Relaxed crystal structures

Al4Cr2O9 (P-3c1), relaxed in r2SCAN+U:
{"group": "P-3c1", "cell": {"a": 4.843, "c": 13.16}, "sites": [["Al", "4d", "1/3", "2/3", 0.019], ["Al", "4d", "1/3", "2/3", 0.3176], ["Cr", "4c", 0, 0, 0.1505], ["O", "6f", 0.3191, 0, 0.25], ["O", "12g", 0.0279, 0.3724, 0.9179]]}
